Relaxed structures from a DFT study of these cases:
- the reaction Y(hfac)2* + F* + Hhfac(g) → Y(hfac)3* + HF(g) at a top Y atom (originally bonded to 8 F) on YF3(010)
- a top Y atom (originally bonded to 8 F) carrying 3 hfac (the surface has 3 F fewer) on YF3(010)
- a top Y atom (originally bonded to 8 F) carrying 2 hfac (the surface has 2 F fewer) on YF3(010)
- the etch reaction YF3(s) + 3 Hhfac(g) → Y(hfac)3(g) + 3 HF(g) of bulk YF3 (Pnma)
- the reaction Y* + 3 F* + 3 Hhfac(g) → Y vacancy + Y(hfac)3(g) + 3 HF(g) at a top Y atom (originally bonded to 8 F) on YF3(010)
- the reaction Y(hfac)3* → Y vacancy + Y(hfac)3(g) at a top Y atom (originally bonded to 8 F) on YF3(010)
- the reaction Y* + 3 F* → Y vacancy + YF3(g) at a top Y atom (originally bonded to 8 F) on YF3(010)

They can include metastable forms and reference structures, such as a clean host or a free molecule. Learned potentials proposed many of the starting structures, and made any amorphous part.

A slab (C15F123H3O6Y36), relaxed in r2SCAN+rVV10 with the first 36 atoms held:
183
Lattice="13.0249 0 0 4.3416 12.7437 0 0 0 30" pbc="T T F"
F 1.567 1.014 6
F 5.909 1.014 6
F 10.25 1.014 6
F 4.946 4.2 6
F 9.287 4.2 6
F 13.629 4.2 6
F 5.909 7.386 6
F 10.25 7.386 6
F 14.592 7.386 6
F 4.946 10.572 6
F 9.287 10.572 6
F 13.629 10.572 6
F 3.89 0.137 7.216
F 8.231 0.137 7.216
F 12.573 0.137 7.216
F 2.623 3.323 7.216
F 6.965 3.323 7.216
F 11.306 3.323 7.216
F 3.889 6.509 7.216
F 8.231 6.509 7.216
F 12.573 6.509 7.216
F 6.965 9.695 7.216
F 11.306 9.695 7.216
F 15.648 9.695 7.216
Y 4.694 2.387 7.258
Y 9.035 2.386 7.258
Y 13.377 2.387 7.258
Y 6.161 5.572 7.258
Y 10.502 5.572 7.258
Y 14.844 5.572 7.258
Y 4.694 8.758 7.258
Y 9.035 8.758 7.258
Y 13.377 8.758 7.258
Y 6.161 11.944 7.258
Y 10.502 11.944 7.258
Y 14.844 11.944 7.258
F 1.623 1.056 8.568
F 5.965 1.061 8.565
F 10.3 1.053 8.564
F 4.894 4.242 8.567
F 9.243 4.248 8.582
F 13.583 4.242 8.572
F 5.952 7.424 8.574
F 10.283 7.423 8.593
F 14.652 7.437 8.574
F 4.894 10.613 8.572
F 9.241 10.613 8.575
F 13.572 10.614 8.567
F 3.828 2.132 9.389
F 12.5 2.14 9.382
F 8.165 2.16 9.4
F 2.704 5.339 9.386
F 7.031 5.323 9.409
F 11.391 5.342 9.388
F 3.822 8.517 9.401
F 8.138 8.524 9.386
F 12.491 8.494 9.4
F 7.037 11.691 9.383
F 11.367 11.701 9.377
F 15.713 11.691 9.384
Y 12.708 10.377 10.649
Y 2.464 0.822 10.67
Y 6.799 0.838 10.666
Y 11.142 0.831 10.653
F 1.8 3.033 10.676
F 6.12 3.043 10.691
F 10.479 3.031 10.69
Y 4.062 4.011 10.664
Y 12.722 4.032 10.689
Y 8.431 4.053 10.733
F 4.704 6.242 10.697
F 13.458 6.238 10.718
F 9.041 6.252 10.709
Y 2.458 7.219 10.689
Y 6.791 7.201 10.688
F 6.128 9.419 10.706
F 10.488 9.416 10.716
F 14.814 9.422 10.686
Y 4.053 10.396 10.683
Y 8.401 10.38 10.68
F 4.721 12.598 10.665
F 9.05 12.607 10.681
F 13.392 12.603 10.673
Y 11.121 7.161 10.794
F 2.694 5.31 11.947
F 11.437 5.303 11.945
F 3.79 2.141 11.994
F 8.13 2.141 11.958
F 12.512 2.102 11.969
F 7.014 5.343 12.005
F 3.787 8.545 11.998
F 8.187 8.481 11.957
F 12.576 8.504 11.968
F 7.026 11.675 11.961
F 11.347 11.693 11.956
F 15.719 11.72 11.977
F 13.571 10.661 12.749
F 1.614 0.992 12.795
F 5.948 1.064 12.785
F 10.297 1.097 12.761
F 4.873 4.234 12.796
F 13.611 4.171 12.8
F 5.943 7.461 12.796
F 4.854 10.636 12.82
F 9.204 10.596 12.806
F 9.188 4.231 12.862
F 10.423 7.477 12.944
F 14.729 7.423 12.974
Y 8.996 2.432 14.006
Y 1.956 5.441 14.046
F 3.899 0.112 14.144
F 8.196 0.222 14.05
Y 13.355 2.263 14.073
Y 4.69 2.37 14.101
F 11.271 3.264 14.138
Y 6.158 5.61 14.133
F 3.9 6.526 14.087
Y 9.013 8.665 14.066
Y 4.666 8.77 14.13
Y 13.338 8.858 14.059
F 6.952 9.682 14.115
F 11.313 9.733 14.128
Y 6.207 11.883 14.107
Y 10.493 11.926 14.089
Y 14.797 12.019 14.074
F 12.524 0.14 14.179
F 2.546 3.225 14.207
F 6.936 3.34 14.236
F 12.846 6.538 14.3
F 8.103 6.66 14.296
F 15.554 9.658 14.269
F 10.168 1.083 15.348
F 4.768 4.218 15.301
F 13.436 4.202 15.257
Y 11.394 5.178 15.274
F 13.501 10.795 15.285
F 1.557 0.947 15.367
F 5.886 0.99 15.365
F 5.814 7.406 15.376
F 9.319 10.521 15.367
F 4.958 10.58 15.383
O 9.295 4.206 15.807
O 10.42 7.438 15.849
O 14.935 6.312 16.133
O 13.099 8.428 16.272
F 7.999 8.388 16.51
F 6.97 5.155 16.568
O 11.675 3.176 16.721
F 3.645 8.266 16.722
C 10.295 8.089 16.943
C 8.918 3.861 16.994
F 6.702 3.053 17.074
O 12.227 5.764 17.241
C 7.444 4.134 17.325
C 15.093 6.62 17.33
C 12.567 8.957 17.257
F 4.408 6.385 17.525
C 8.867 8.077 17.503
C 10.965 2.745 17.633
C 3.428 7.281 17.633
C 11.231 8.801 17.661
F 14.693 9.916 17.755
C 9.648 3.183 17.933
F 8.559 6.845 17.932
F 11.185 0.416 17.986
C 13.425 9.886 18.147
F 12.933 11.132 18.125
C 12.893 5.985 18.277
C 14.211 6.428 18.397
C 11.555 1.603 18.49
F 12.883 1.657 18.503
F 8.657 8.926 18.502
F 7.265 4.472 18.6
H 10.905 9.312 18.554
F 3.499 7.839 18.841
H 9.181 2.889 18.861
H 14.561 6.679 19.386
F 13.392 9.461 19.427
F 10.842 6.099 19.474
C 12.12 5.72 19.585
F 11.113 1.667 19.755
F 12.128 4.393 19.829
F 12.645 6.334 20.648

A slab (C15F123H3O6Y36), relaxed in r2SCAN+rVV10 with the first 36 atoms held:
183
Lattice="13.0249 0 0 4.3416 12.7437 0 0 0 30" pbc="T T F"
F 1.567 1.014 6
F 5.909 1.014 6
F 10.25 1.014 6
F 4.946 4.2 6
F 9.287 4.2 6
F 13.629 4.2 6
F 5.909 7.386 6
F 10.25 7.386 6
F 14.592 7.386 6
F 4.946 10.572 6
F 9.287 10.572 6
F 13.629 10.572 6
F 3.89 0.137 7.216
F 8.231 0.137 7.216
F 12.573 0.137 7.216
F 2.623 3.323 7.216
F 6.965 3.323 7.216
F 11.306 3.323 7.216
F 3.889 6.509 7.216
F 8.231 6.509 7.216
F 12.573 6.509 7.216
F 6.965 9.695 7.216
F 11.306 9.695 7.216
F 15.648 9.695 7.216
Y 4.694 2.387 7.258
Y 9.035 2.386 7.258
Y 13.377 2.387 7.258
Y 6.161 5.572 7.258
Y 10.502 5.572 7.258
Y 14.844 5.572 7.258
Y 4.694 8.758 7.258
Y 9.035 8.758 7.258
Y 13.377 8.758 7.258
Y 6.161 11.944 7.258
Y 10.502 11.944 7.258
Y 14.844 11.944 7.258
F 1.618 1.063 8.573
F 5.963 1.06 8.562
F 10.301 1.054 8.568
F 4.902 4.247 8.568
F 13.574 4.247 8.576
F 9.243 4.251 8.578
F 5.956 7.424 8.575
F 10.294 7.423 8.587
F 14.634 7.43 8.579
F 4.903 10.601 8.575
F 9.23 10.614 8.57
F 13.574 10.606 8.572
F 3.828 2.143 9.39
F 12.494 2.142 9.375
F 8.162 2.157 9.377
F 2.705 5.346 9.386
F 7.049 5.333 9.405
F 11.382 5.338 9.412
F 3.82 8.505 9.396
F 8.146 8.511 9.386
F 12.49 8.498 9.403
F 7.024 11.71 9.384
F 11.368 11.69 9.371
F 15.724 11.681 9.374
Y 6.798 0.831 10.651
Y 11.163 0.814 10.665
Y 2.439 0.852 10.703
F 10.473 3.042 10.702
F 1.795 3.058 10.661
F 6.152 3.063 10.68
Y 4.072 4.024 10.672
Y 8.414 4.037 10.696
Y 12.725 3.993 10.702
F 4.73 6.235 10.696
F 9.075 6.243 10.724
F 13.403 6.224 10.744
Y 6.795 7.199 10.698
Y 11.136 7.198 10.73
Y 15.471 7.221 10.696
F 6.147 9.413 10.71
F 10.458 9.399 10.706
F 14.816 9.407 10.682
Y 4.063 10.376 10.688
Y 8.367 10.397 10.665
Y 12.722 10.379 10.682
F 4.71 12.594 10.67
F 9.039 12.614 10.68
F 13.395 12.592 10.667
F 8.182 2.137 11.92
F 2.696 5.326 11.938
F 11.333 11.696 11.927
F 15.715 11.661 11.945
F 12.513 2.094 11.951
F 3.808 2.173 11.97
F 7.071 5.338 12.007
F 11.332 5.306 11.99
F 3.837 8.498 11.99
F 8.203 8.474 11.964
F 12.492 8.499 11.985
F 6.973 11.702 11.954
F 5.964 1.109 12.749
F 10.318 0.992 12.761
F 1.596 1.074 12.831
F 13.579 4.173 12.794
F 4.919 4.274 12.805
F 6.006 7.415 12.841
F 4.836 10.608 12.828
F 13.572 10.583 12.775
F 9.142 10.658 12.76
F 9.198 4.243 12.905
F 14.69 7.467 12.89
F 10.358 7.402 13.05
F 11.283 3.313 13.92
F 8.161 0.154 14.013
Y 8.999 2.269 14
Y 14.89 5.506 14.003
F 12.61 6.503 13.967
F 11.2 9.764 14.02
Y 10.453 11.979 14.044
F 3.881 0.179 14.077
Y 4.692 2.404 14.098
Y 8.953 8.823 14.096
F 6.916 9.708 14.1
Y 6.148 11.949 14.11
Y 14.89 11.877 14.069
F 12.575 0.124 14.173
F 2.642 3.311 14.155
F 7.001 3.307 14.164
Y 10.649 5.454 14.193
Y 6.253 5.556 14.172
F 3.897 6.516 14.187
Y 4.681 8.732 14.163
Y 13.268 8.774 14.166
Y 13.331 2.362 14.25
F 8.415 6.392 14.307
F 15.599 9.63 14.251
F 10.123 0.893 15.318
F 5.894 1.019 15.34
F 13.705 4.275 15.34
F 9.212 10.682 15.318
F 13.547 10.708 15.288
F 1.611 0.977 15.402
F 4.965 4.2 15.359
F 5.988 7.381 15.366
F 4.938 10.566 15.379
O 9.461 3.905 15.622
O 14.483 7.149 15.594
O 9.465 8.024 16.115
O 12.208 8.618 16.182
O 12.026 2.499 16.285
O 11.619 5.838 16.384
F 7.429 5.043 16.749
C 14.549 6.891 16.845
F 3.508 8.206 16.79
C 9.279 3.552 16.851
F 7.03 2.942 17.129
C 11.303 2.158 17.217
F 3.697 6.073 17.151
F 7.301 9.323 17.172
F 16.472 12.683 17.224
C 9.528 8.559 17.258
C 11.909 9.097 17.288
C 7.892 3.939 17.387
C 12.243 6.002 17.435
C 2.933 7.147 17.412
C 10.068 2.751 17.629
F 14.234 9.579 17.631
C 13.593 6.388 17.693
C 10.648 9.053 17.902
C 11.815 0.952 18.044
C 8.164 8.667 17.964
F 12.809 11.165 18.036
C 13.007 9.841 18.092
F 7.665 7.446 18.195
F 10.14 5.767 18.543
H 9.683 2.473 18.6
F 12.922 1.305 18.711
F 7.866 4.181 18.693
H 13.887 6.331 18.732
F 2.964 7.379 18.719
C 11.456 5.743 18.754
F 10.92 0.501 18.932
H 10.538 9.473 18.89
F 8.227 9.316 19.133
F 11.789 4.54 19.257
F 12.975 9.479 19.386
F 11.735 6.657 19.695

A slab (C15F123H3O6Y36), relaxed in r2SCAN+rVV10 with the first 36 atoms held:
183
Lattice="13.0249 0 0 4.3416 12.7437 0 0 0 30" pbc="T T F"
F 1.567 1.014 6
F 5.909 1.014 6
F 10.25 1.014 6
F 4.946 4.2 6
F 9.287 4.2 6
F 13.629 4.2 6
F 5.909 7.386 6
F 10.25 7.386 6
F 14.592 7.386 6
F 4.946 10.572 6
F 9.287 10.572 6
F 13.629 10.572 6
F 3.89 0.137 7.216
F 8.231 0.137 7.216
F 12.573 0.137 7.216
F 2.623 3.323 7.216
F 6.965 3.323 7.216
F 11.306 3.323 7.216
F 3.889 6.509 7.216
F 8.231 6.509 7.216
F 12.573 6.509 7.216
F 6.965 9.695 7.216
F 11.306 9.695 7.216
F 15.648 9.695 7.216
Y 4.694 2.387 7.258
Y 9.035 2.386 7.258
Y 13.377 2.387 7.258
Y 6.161 5.572 7.258
Y 10.502 5.572 7.258
Y 14.844 5.572 7.258
Y 4.694 8.758 7.258
Y 9.035 8.758 7.258
Y 13.377 8.758 7.258
Y 6.161 11.944 7.258
Y 10.502 11.944 7.258
Y 14.844 11.944 7.258
F 1.604 1.056 8.571
F 5.967 1.063 8.572
F 10.298 1.063 8.583
F 4.897 4.245 8.565
F 9.22 4.248 8.555
F 13.588 4.232 8.587
F 5.956 7.419 8.576
F 10.3 7.428 8.584
F 14.639 7.43 8.57
F 4.894 10.613 8.574
F 9.238 10.614 8.567
F 13.577 10.604 8.584
F 3.805 2.146 9.36
F 8.175 2.146 9.391
F 12.487 2.155 9.439
F 2.707 5.341 9.378
F 7.024 5.325 9.406
F 11.376 5.324 9.364
F 3.819 8.507 9.385
F 8.142 8.509 9.375
F 12.501 8.491 9.429
F 7.034 11.695 9.37
F 11.388 11.697 9.379
F 15.709 11.716 9.391
Y 8.4 4.039 10.627
Y 2.464 0.828 10.667
Y 6.824 0.833 10.665
Y 11.132 0.85 10.725
F 1.782 3.039 10.73
F 6.17 3.064 10.651
F 10.438 3.057 10.713
Y 4.043 4.015 10.664
Y 12.7 4.04 10.735
F 4.758 6.206 10.712
F 9.055 6.242 10.656
F 13.376 6.231 10.699
Y 6.812 7.197 10.692
Y 15.464 7.207 10.681
F 6.158 9.398 10.707
F 10.452 9.39 10.688
F 14.816 9.413 10.684
Y 4.039 10.39 10.672
Y 8.388 10.377 10.658
Y 12.716 10.356 10.715
F 4.704 12.618 10.69
F 9.069 12.594 10.67
F 13.365 12.64 10.732
Y 11.127 7.164 10.756
F 3.894 2.111 11.902
F 2.653 5.308 11.931
F 11.251 5.291 11.903
F 7.008 11.675 11.931
F 11.307 11.665 11.929
F 15.688 11.699 11.94
F 8.225 2.322 12.026
F 8.267 8.426 11.955
F 3.839 8.48 11.952
F 12.442 2.187 12.084
F 7.244 5.322 12.087
F 12.394 8.498 12.052
F 4.942 4.263 12.726
F 1.654 1.042 12.758
F 6.073 1.117 12.758
F 6.051 7.431 12.814
F 14.589 7.44 12.755
F 4.84 10.614 12.767
F 9.163 10.594 12.768
F 13.573 10.567 12.802
F 10.283 1.062 12.874
F 13.471 4.285 12.894
F 10.322 7.327 13.322
F 2.678 3.27 13.935
F 3.922 0.17 14.018
Y 4.712 2.403 14.032
F 3.965 6.455 13.984
F 6.872 9.685 14.004
F 12.506 12.708 14.033
F 12.668 0.105 14.076
F 6.958 3.436 14.092
F 9.957 3.985 14.149
Y 6.151 5.587 14.139
Y 14.904 5.597 14.073
Y 4.644 8.736 14.092
Y 8.891 8.807 14.118
F 15.66 9.695 14.111
Y 6.158 11.921 14.066
Y 10.44 11.927 14.052
Y 14.925 11.885 14.096
Y 13.531 2.374 14.155
Y 13.367 8.747 14.227
F 11.228 9.775 14.2
Y 8.765 2.108 14.251
F 12.606 6.507 14.313
F 8.248 6.464 14.521
Y 10.549 5.875 15.086
F 5.946 1.054 15.265
F 4.89 4.197 15.326
F 14.886 7.412 15.253
F 4.954 10.549 15.337
F 9.117 10.686 15.312
F 10.063 0.775 15.406
F 1.711 0.98 15.352
F 14.03 4.162 15.424
F 5.797 7.382 15.388
F 13.701 10.617 15.374
O 11.989 2.479 15.795
O 9.901 7.956 16.041
O 8.192 2.584 16.31
O 12.573 8.377 16.354
F 7.581 8.973 16.517
O 12.013 5.335 16.697
F 16.58 12.717 16.768
O 9.327 5.081 16.888
C 12.152 2.362 17.04
C 9.861 8.724 17.076
F 7.595 0.2 17.284
C 12.248 9.011 17.362
C 8.104 2.501 17.551
C 12.568 4.722 17.63
C 8.438 9.035 17.566
C 11.989 0.947 17.651
F 14.583 5.901 17.828
C 10.916 9.252 17.768
C 12.49 3.361 17.942
F 14.554 9.092 17.928
F 10.731 0.796 18.1
C 7.405 1.242 18.096
C 9.145 4.651 18.051
F 8.331 10.237 18.121
F 13.425 10.93 18.137
F 6.082 1.463 18.191
C 13.371 9.598 18.256
C 8.542 3.459 18.456
C 13.48 5.588 18.524
F 8.018 8.127 18.453
H 10.723 9.852 18.647
F 12.81 0.757 18.694
F 10.221 6.633 18.822
H 12.808 3.059 18.927
F 12.885 6.731 18.883
C 9.629 5.516 19.237
F 7.848 0.905 19.315
H 8.444 3.266 19.514
F 13.128 9.326 19.55
F 13.86 4.962 19.643
F 10.523 4.839 19.986
F 8.609 5.849 20.038

A slab (C15F123H3O6Y36), relaxed in r2SCAN+rVV10 with the first 36 atoms held:
183
Lattice="13.0249 0 0 4.3416 12.7437 0 0 0 30" pbc="T T F"
F 1.567 1.014 6
F 5.909 1.014 6
F 10.25 1.014 6
F 4.946 4.2 6
F 9.287 4.2 6
F 13.629 4.2 6
F 5.909 7.386 6
F 10.25 7.386 6
F 14.592 7.386 6
F 4.946 10.572 6
F 9.287 10.572 6
F 13.629 10.572 6
F 3.89 0.137 7.216
F 8.231 0.137 7.216
F 12.573 0.137 7.216
F 2.623 3.323 7.216
F 6.965 3.323 7.216
F 11.306 3.323 7.216
F 3.889 6.509 7.216
F 8.231 6.509 7.216
F 12.573 6.509 7.216
F 6.965 9.695 7.216
F 11.306 9.695 7.216
F 15.648 9.695 7.216
Y 4.694 2.387 7.258
Y 9.035 2.386 7.258
Y 13.377 2.387 7.258
Y 6.161 5.572 7.258
Y 10.502 5.572 7.258
Y 14.844 5.572 7.258
Y 4.694 8.758 7.258
Y 9.035 8.758 7.258
Y 13.377 8.758 7.258
Y 6.161 11.944 7.258
Y 10.502 11.944 7.258
Y 14.844 11.944 7.258
F 1.63 1.057 8.57
F 5.965 1.066 8.568
F 10.301 1.05 8.562
F 4.889 4.245 8.569
F 9.239 4.247 8.577
F 13.589 4.237 8.567
F 5.953 7.426 8.573
F 10.283 7.433 8.586
F 14.655 7.433 8.57
F 4.896 10.607 8.578
F 9.238 10.615 8.574
F 13.568 10.62 8.564
F 3.835 2.14 9.398
F 12.507 2.131 9.376
F 8.172 2.161 9.4
F 2.693 5.329 9.422
F 7.029 5.324 9.412
F 11.391 5.338 9.352
F 3.816 8.512 9.411
F 8.13 8.527 9.398
F 12.495 8.499 9.392
F 7.039 11.689 9.386
F 11.367 11.716 9.381
F 15.716 11.683 9.381
Y 11.151 0.82 10.644
Y 12.701 10.387 10.643
Y 2.473 0.824 10.671
Y 6.809 0.856 10.673
F 1.812 3.045 10.69
F 10.486 3.019 10.679
F 6.137 3.055 10.691
Y 4.078 4.019 10.681
Y 12.716 4.033 10.673
Y 8.456 4.058 10.726
F 4.707 6.237 10.674
F 13.461 6.218 10.688
F 9.036 6.271 10.681
Y 6.776 7.198 10.696
Y 15.465 7.216 10.692
F 6.098 9.394 10.717
F 10.476 9.435 10.697
F 14.81 9.426 10.682
Y 4.045 10.383 10.695
Y 8.398 10.378 10.684
F 4.721 12.589 10.666
F 9.048 12.616 10.695
F 13.4 12.611 10.678
Y 11.117 7.167 10.772
F 11.415 5.303 11.875
F 8.163 2.149 11.974
F 12.512 2.103 11.955
F 3.804 2.162 12
F 7.073 5.358 12.004
F 3.751 8.517 12.032
F 8.12 8.491 11.993
F 12.546 8.532 11.95
F 7.015 11.656 11.959
F 11.354 11.719 11.962
F 15.713 11.71 11.973
F 2.78 5.349 12.063
F 13.553 10.668 12.746
F 1.623 0.98 12.779
F 5.963 1.102 12.792
F 10.35 1.106 12.777
F 4.971 4.249 12.804
F 13.604 4.169 12.783
F 4.853 10.598 12.832
F 9.213 10.616 12.801
F 9.191 4.247 12.856
F 5.803 7.313 12.856
F 14.595 7.387 12.868
F 10.408 7.539 12.873
Y 13.333 2.227 14.042
Y 9.107 2.467 14.019
Y 13.323 8.853 14.046
F 3.901 0.124 14.114
F 8.231 0.27 14.072
Y 4.689 2.39 14.104
Y 1.867 5.438 14.075
Y 9.068 8.709 14.072
F 6.958 9.648 14.147
F 11.307 9.741 14.12
Y 6.213 11.854 14.104
Y 10.513 11.966 14.087
Y 14.797 11.998 14.077
F 12.546 0.09 14.158
F 2.585 3.256 14.179
Y 6.364 5.534 14.165
Y 4.617 8.736 14.171
F 15.522 9.704 14.246
F 7.042 3.319 14.324
F 11.302 3.328 14.28
F 8.161 6.717 14.336
F 12.867 6.469 14.387
F 3.267 6.96 14.68
F 1.569 0.938 15.336
F 13.518 4.058 15.272
F 4.822 4.286 15.254
F 13.455 10.801 15.278
F 5.867 1.011 15.375
F 10.256 1.06 15.368
F 5.694 7.246 15.374
F 4.951 10.542 15.397
F 9.344 10.585 15.365
Y 11.578 5.179 15.739
O 9.386 4.263 15.925
O 10.511 7.492 15.856
O 13.205 8.4 16.265
F 8.087 8.462 16.467
F 7.045 5.132 16.631
O 13.618 5.855 16.804
O 11.759 3.128 16.912
C 10.386 8.155 16.944
C 8.94 3.747 17.015
F 6.67 3.065 17.211
F 3.134 5.251 17.273
C 12.694 8.923 17.267
C 7.492 4.1 17.394
F 12.375 0.616 17.47
C 8.946 8.194 17.492
C 10.933 2.488 17.582
C 11.348 8.836 17.662
F 14.811 9.954 17.656
C 9.589 2.849 17.827
O 11.142 5.631 17.922
F 2.831 7.299 17.913
C 13.998 5.852 17.995
F 8.591 7.005 17.985
C 2.49 6.026 18.16
C 13.621 9.736 18.199
C 11.48 1.214 18.252
F 8.747 9.113 18.428
F 10.512 0.339 18.54
F 13.063 10.916 18.505
H 9.042 2.358 18.62
H 11.044 9.354 18.559
F 7.401 4.484 18.664
C 11.802 5.712 18.991
C 13.184 5.767 19.128
F 12.087 1.554 19.405
F 2.92 5.706 19.383
F 13.802 9.062 19.354
H 13.627 5.806 20.11
F 9.934 4.947 20.232
C 10.935 5.833 20.253
F 10.394 7.065 20.303
F 11.631 5.647 21.38

A molecule (C15F18H3O6Y), relaxed in r2SCAN+rVV10:
43
C15F18H3O6Y
Y -0.013 -0.007 0
O -1.361 0.328 -1.767
C -1.371 -0.061 -2.964
C -2.556 0.475 -3.782
F -2.54 0.053 -5.052
F -2.539 1.812 -3.788
F -3.707 0.075 -3.226
C -0.445 -0.903 -3.579
C 0.636 -1.419 -2.867
C 1.635 -2.341 -3.585
F 2.863 -1.81 -3.525
F 1.328 -2.532 -4.873
F 1.667 -3.535 -2.983
O 0.91 -1.216 -1.655
H -0.568 -1.159 -4.618
O -1.477 0.877 1.459
C -2.306 0.406 2.281
C -3.073 1.477 3.072
F -2.211 2.255 3.737
F -3.771 2.25 2.232
F -3.927 0.951 3.96
C -2.574 -0.94 2.523
C -1.898 -1.941 1.827
C -2.23 -3.413 2.118
F -1.136 -4.05 2.548
F -2.65 -4.013 0.998
F -3.185 -3.553 3.047
O -1.011 -1.784 0.948
H -3.314 -1.211 3.257
O 1.803 -0.17 1.315
C 2.781 0.578 1.576
C 3.774 -0.026 2.581
F 3.147 -0.29 3.735
F 4.803 0.79 2.846
F 4.267 -1.173 2.102
C 3.026 1.849 1.058
C 2.145 2.433 0.149
C 2.459 3.831 -0.406
F 3.591 4.343 0.091
F 1.46 4.672 -0.118
F 2.581 3.77 -1.739
O 1.079 1.935 -0.297
H 3.908 2.386 1.363
